Relaxed crystal structures

CaO2 (Pnma), relaxed in r2SCAN:
{"group": "Pnma", "cell": {"a": 7.376, "b": 3.447, "c": 6.002}, "sites": [["Ca", "4c", 0.1411, 0.25, 0.273], ["O", "4c", 0.1713, 0.25, 0.8913], ["O", "4c", 0.076, 0.25, 0.6737]]}

CaO2 (Pnma), relaxed in r2SCAN:
{"group": "Pnma", "cell": {"a": 5.456, "b": 4.585, "c": 5.988}, "sites": [["Ca", "4c", 0.25, 0.25, 0.0169], ["O", "4c", 0.3489, 0.25, 0.6196], ["O", "4c", 0.1862, 0.25, 0.4198]]}
